Relaxed structures from a DFT study of these cases:
- HfCl4 adsorbed on a full inhibitor layer of acetylacetone (enol) (bound by Hacac + OH* → C5H7O2* + H2O; 2.0 per nm²) on amorphous TiO2 with 4.1 OH per nm²
- the reaction O-H* + HfCl4 → O-HfCl3* + HCl at a full inhibitor layer of acetylacetone (enol) (bound by Hacac + OH* → C5H7O2* + H2O; 2.0 per nm²) on amorphous TiO2 with 4.1 OH per nm²
- the reaction [C5H7O2]* + HfCl4 → Cl* + [C5H7O2]HfCl3* at a full inhibitor layer of acetylacetone (enol) (bound by Hacac + OH* → C5H7O2* + H2O; 2.0 per nm²) on amorphous TiO2 with 4.1 OH per nm²
- HfCl4 adsorbed on a full inhibitor layer of acetylacetone (enol) (bound by Hacac + OH* → C5H7O2* + H2O; 2.0 per nm²), less one molecule per cell, on amorphous TiO2 with 4.1 OH per nm²
- the reaction [C5H7O2]* + HfCl4 → Cl* + [C5H7O2]HfCl3* at a full inhibitor layer of acetylacetone (enol) (bound by Hacac + OH* → C5H7O2* + H2O; 2.0 per nm²), less one molecule per cell, on amorphous TiO2 with 4.1 OH per nm²
- the reaction O-H* + HfCl4 → O-HfCl3* + HCl at a full inhibitor layer of acetylacetone (enol) (bound by Hacac + OH* → C5H7O2* + H2O; 2.0 per nm²), less one molecule per cell, on amorphous TiO2 with 4.1 OH per nm²

They can include metastable forms and reference structures, such as a clean host or a free molecule. Learned potentials proposed many of the starting structures, and made any amorphous part.

A slab (C10Cl4H18HfO77Ti36), relaxed in r2SCAN+rVV10 with the first 47 atoms held:
146
Lattice="13 0 0 -6.5 11.2583 0 0 0 27.5" pbc="T T F"
O 7.145 3.862 6
O -3.152 5.491 6.403
O 4.19 3.112 6.476
O 3.922 0.177 6.751
Ti 8.773 4.061 6.781
O -2.293 8.465 6.923
O 9.6 2.466 7.042
Ti 5.65 3.967 7.069
Ti -2.344 6.75 7.476
Ti 3.905 1.723 7.724
O 5.365 5.664 7.66
Ti -2.189 10.043 7.885
O -0.652 6.258 7.987
Ti 9.406 1.253 8.396
O 8.118 4.448 8.43
O 4.618 8.38 8.356
O 4.009 11.092 8.418
O 5.609 2.754 8.466
O 7.615 0.843 8.588
O 2.293 1.978 8.579
O -0.467 9.516 8.633
O -3.709 9.711 8.83
Ti 5.281 6.845 9.042
O 4.681 0.531 9.054
O -3.212 6.684 9.059
O 7.301 7.459 9.077
O 1.489 4.777 9.332
O 6.505 10.214 9.357
Ti 4.756 9.804 9.48
Ti 6.247 1.338 9.596
Ti 8.244 5.801 9.605
Ti 0.101 5.889 9.558
Ti -5.105 9.102 9.731
O 9.809 2.031 9.945
O 3.756 6.204 9.909
Ti 1.299 1.832 10.098
Ti 0.307 9.35 10.187
O 2.165 9.78 10.227
O -0.526 1.768 10.281
O 6.402 5.481 10.282
O 0.693 7.411 10.531
Ti 2.87 4.807 10.566
O -1.097 5.112 10.661
O 4.293 3.589 10.766
O 5.373 8.192 10.752
O -0.17 11.157 10.923
O 1.778 0.325 10.963
O 6.769 2.562 11.069
O 8.904 5.007 11.138
Ti 10.991 1.424 11.196
O -1.413 8.982 11.184
O 1.804 3.085 11.336
O 4.384 10.727 11.268
Ti 5.805 4.264 11.449
O -4.403 8.79 11.448
Ti -2.455 4.933 11.829
Ti 2.666 10.131 11.948
O 8.756 0.719 12.138
O 1.949 5.523 12.099
O 10.7 3.048 12.161
Ti 1.485 7.292 12.334
Ti -2.792 8.566 12.294
O 4.682 5.595 12.396
Ti 5.063 7.507 12.352
O 3.107 8.124 12.397
O 0.919 9.354 12.404
O -2.502 6.738 12.504
Ti -0.739 10.423 12.604
Ti 2.18 0.093 12.725
Ti 7.447 1.838 12.68
O -2.665 10.61 12.736
O 6.798 7.003 12.938
O 11.942 1.182 13.084
Ti 1.888 3.407 13.213
O 6.374 3.887 13.284
O 5.449 9.008 13.424
O 6.264 0.715 13.47
O 2.215 1.656 13.57
O -5.579 10.372 13.613
O -1.214 8.916 13.748
O -2.189 4.768 13.804
Ti -1.433 3.005 13.88
O 0.546 6.912 13.947
Ti 7.341 8.387 13.926
Ti 5.442 10.808 13.921
O 0.287 3.66 13.971
O -3.779 8.162 14.049
O 3.473 10.54 13.999
O 8.396 2.57 14.131
H 0.35 5.977 14.119
O 3.216 4.096 14.239
Ti 4.783 4.978 14.237
Ti -2.986 6.434 14.409
O 4.529 6.66 14.841
O 8.502 5.615 14.944
Ti 7.474 4.109 15.011
H 7.001 0.407 15.206
O 10.808 2.375 15.347
Ti -0.487 8.448 15.327
O 1.187 9.104 15.267
O 6.765 8.138 15.609
Ti 2.669 10.112 15.578
O 7.845 0.41 15.687
O 5.858 4.461 15.669
O -1.718 6.855 15.682
O 5.777 11.058 15.686
Ti 9.08 1.896 15.825
H 6.256 10.41 16.228
Ti 5.138 7.687 16.307
O 3.78 8.876 16.287
Cl -1.526 10.188 16.36
O 8.13 3.203 16.521
H 2.064 3.508 16.64
O 9.868 0.325 16.79
H 10.844 0.303 16.774
O 0.257 5.167 17.144
H 3.432 4.549 17.158
O -0.033 7.761 17.331
C 2.411 4.235 17.37
C 1.468 5.386 17.447
O 5.144 6.303 17.604
Hf -1.518 6.264 17.749
C 1.932 6.639 17.922
C 1.166 7.773 17.887
O 5.825 8.813 17.929
H 1.217 9.908 17.907
Cl 10.54 4.115 17.989
Cl -3.502 7.553 18.057
H 6.459 4.103 18.276
H 2.935 6.699 18.315
H 2.406 3.753 18.355
C 1.568 9.06 18.502
C 5.841 6.073 18.684
H 2.637 9.121 18.689
C 6.378 8.435 19.004
C 5.941 4.642 19.074
H 4.943 4.207 19.155
C 6.435 7.083 19.404
H -5.014 9.721 19.414
H 1.028 9.131 19.454
C 7.009 9.49 19.849
H 6.402 10.395 19.823
H 6.479 4.515 20.01
Cl -0.783 6.479 20.002
H 6.981 6.832 20.3
H 7.163 9.162 20.875

A slab (C10Cl4H18HfO77Ti36), relaxed in r2SCAN+rVV10 with the first 47 atoms held:
146
Lattice="13 0 0 -6.5 11.2583 0 0 0 27.5" pbc="T T F"
O 7.145 3.862 6
O -3.152 5.491 6.403
O 4.19 3.112 6.476
O 3.922 0.177 6.751
Ti 8.773 4.061 6.781
O -2.293 8.465 6.923
O 9.6 2.466 7.042
Ti 5.65 3.967 7.069
Ti -2.344 6.75 7.476
Ti 3.905 1.723 7.724
O 5.365 5.664 7.66
Ti -2.189 10.043 7.885
O -0.652 6.258 7.987
Ti 9.406 1.253 8.396
O 8.118 4.448 8.43
O 4.618 8.38 8.356
O 4.009 11.092 8.418
O 5.609 2.754 8.466
O 7.615 0.843 8.588
O 2.293 1.978 8.579
O -0.467 9.516 8.633
O -3.709 9.711 8.83
Ti 5.281 6.845 9.042
O 4.681 0.531 9.054
O -3.212 6.684 9.059
O 7.301 7.459 9.077
O 1.489 4.777 9.332
O 6.505 10.214 9.357
Ti 4.756 9.804 9.48
Ti 6.247 1.338 9.596
Ti 8.244 5.801 9.605
Ti 0.101 5.889 9.558
Ti -5.105 9.102 9.731
O 9.809 2.031 9.945
O 3.756 6.204 9.909
Ti 1.299 1.832 10.098
Ti 0.307 9.35 10.187
O 2.165 9.78 10.227
O -0.526 1.768 10.281
O 6.402 5.481 10.282
O 0.693 7.411 10.531
Ti 2.87 4.807 10.566
O -1.097 5.112 10.661
O 4.293 3.589 10.766
O 5.373 8.192 10.752
O -0.17 11.157 10.923
O 1.778 0.325 10.963
O 6.781 2.571 11.087
Ti 10.99 1.428 11.199
O 8.895 5.032 11.152
O -1.413 8.984 11.228
O 1.805 3.081 11.348
O 4.393 10.726 11.278
Ti 5.804 4.253 11.435
O -4.384 8.773 11.422
Ti -2.457 4.944 11.831
Ti 2.67 10.121 11.948
O 8.77 0.713 12.149
O 1.963 5.524 12.096
O 10.677 3.056 12.158
O 4.698 5.609 12.332
Ti 1.511 7.302 12.301
O 3.125 8.137 12.341
Ti -2.824 8.581 12.323
Ti 5.069 7.527 12.378
O 0.927 9.332 12.394
O -2.473 6.76 12.52
Ti -0.753 10.37 12.639
Ti 2.15 0.076 12.732
Ti 7.442 1.795 12.672
O -2.702 10.606 12.742
O 6.812 7.032 13.02
O 11.921 1.213 13.076
Ti 1.867 3.38 13.22
O 6.234 3.873 13.351
O 6.252 0.692 13.484
O 5.455 8.992 13.496
O 2.176 1.639 13.596
O -5.6 10.329 13.6
O -2.165 4.77 13.778
O -1.197 9.011 13.844
Ti -1.466 3.01 13.888
O 0.557 6.876 13.906
Ti 5.422 10.828 13.907
O 0.267 3.651 13.973
H 0.275 5.95 14.001
O 3.476 10.506 13.988
O 8.316 2.593 14.12
O -3.845 8.152 14.059
Ti 7.279 8.374 14.074
O 3.225 4.06 14.244
Ti 4.751 4.983 14.151
Ti -2.962 6.438 14.397
O 4.411 6.795 14.51
O 8.471 5.514 14.774
H 7.1 0.371 14.916
Ti 7.401 4.153 15.034
O 1.357 9.016 15.151
Ti -0.354 8.208 15.309
O 10.725 2.454 15.381
O -1.653 6.875 15.492
O 7.841 0.365 15.555
Ti 2.679 10.079 15.581
O 5.704 11.192 15.607
O 5.832 4.864 15.667
Ti 9.017 1.897 15.805
O 6.643 8.056 15.846
Ti 4.82 7.373 16.181
O 3.857 8.823 16.368
O -0.974 9.699 16.399
H 5.995 10.734 16.421
O 8.08 3.208 16.532
Cl -4.168 10.146 16.6
O 9.714 0.349 16.874
H 5.303 0.889 16.899
H 2.864 3.428 16.859
O 3.582 6.065 16.943
H 10.643 0.336 17.143
O 0.384 7.524 17.089
C -0.442 10.236 17.434
H 1.652 4.521 17.494
Cl 9.037 6.578 17.529
C 2.62 4.069 17.714
Hf 7.619 8.485 17.749
C 5.54 0.327 17.803
C 3.666 5.125 17.801
O 5.879 6.976 18.015
C 0.811 8.225 18.056
C 0.517 9.592 18.211
H 4.607 0.198 18.361
H 6.252 0.877 18.417
Cl 5.823 10.034 18.419
H 2.569 3.455 18.611
C 4.671 5.084 18.769
H 2.712 7.705 18.816
C 5.693 6.016 18.88
H 1.462 6.482 19.102
C 1.663 7.551 19.086
H 0.911 10.108 19.074
H 4.636 4.295 19.505
H 7.646 5.793 19.666
Cl -4.463 8.843 19.925
C 6.627 5.947 20.03
H 1.51 7.979 20.075
H 6.632 6.901 20.561
H 6.355 5.146 20.712
